Relaxed structures from a DFT study of a free-standing (111) film of 5 cation layers cut from polar orthorhombic (Pca21) HfO2; polar axis c, with 2 × (F⁻ added on the positive face and O replaced by F on the negative face) per 45 Å² cell

They can include metastable forms, forms that only their symmetry keeps from distorting, and reference structures, such as a clean host or a free molecule. Many lattices were held, and may come from another functional. Learned potentials proposed many of the starting structures, and made any amorphous part.

A film (4 F, 20 Hf and 38 O atoms), relaxed in r2SCAN+rVV10:
62
Lattice="7.1084 0 0 3.5377 6.319 0 0 0 28.1" pbc="T T F"
F 7.975 3.154 7.006
F 5.567 4.901 7.214
O 8.95 5.636 7.467
O 3.824 2.716 7.568
O 7.433 0.698 7.856
Hf 3.613 4.776 8.075
Hf 5.405 1.322 8.301
Hf 1.977 1.825 8.293
Hf 7.342 4.672 8.401
O 3.435 0.411 8.663
O 6.211 3.042 9.059
O 9.114 3.725 9.149
O 4.38 5.131 9.83
O 5.573 0.545 10.123
O 1.671 1.382 10.252
O 7.314 4.837 10.475
O 3.855 2.603 10.692
Hf 3.541 0.585 11.055
Hf 5.477 3.744 11.079
Hf 7.277 0.307 11.312
Hf 8.867 3.406 11.296
O 6.977 2.372 11.688
O 2.8 4.94 12.035
O 5.55 5.692 12.032
O 4.586 0.712 12.726
O 2.277 2.098 12.744
O 5.162 3.337 13.119
O 7.752 4.287 13.222
O 7.314 0.407 13.452
Hf 7.045 2.478 13.905
Hf 9.029 5.649 13.979
Hf 5.237 5.29 14.117
Hf 3.678 2.138 14.191
O 3.419 4.214 14.651
O 3.001 0.315 14.865
O 5.567 1.287 14.981
O 8.489 2.496 15.315
O 6.163 3.908 15.368
O 8.72 5.249 16.07
O 4.372 5.996 16.066
O 3.755 2.25 16.417
Hf 1.864 1.22 16.8
Hf 3.453 4.316 16.785
Hf 5.256 0.882 17.017
Hf 7.186 4.051 17.05
O 6.885 2.022 17.386
O 6.954 6.112 17.627
O 1.946 3.247 17.842
O 5.161 4.079 17.977
O 9.892 5.817 18.269
O 1.617 0.906 18.952
O 4.526 1.586 19.043
O 7.295 4.22 19.438
Hf 6.927 6.279 19.7
Hf 1.644 2.805 19.804
Hf 5.325 3.308 19.802
Hf 3.546 6.174 20.024
O 3.297 3.931 20.241
O 6.908 1.915 20.53
O 5.318 5.314 20.634
F 8.703 6.047 20.888
F 2.757 1.479 21.094
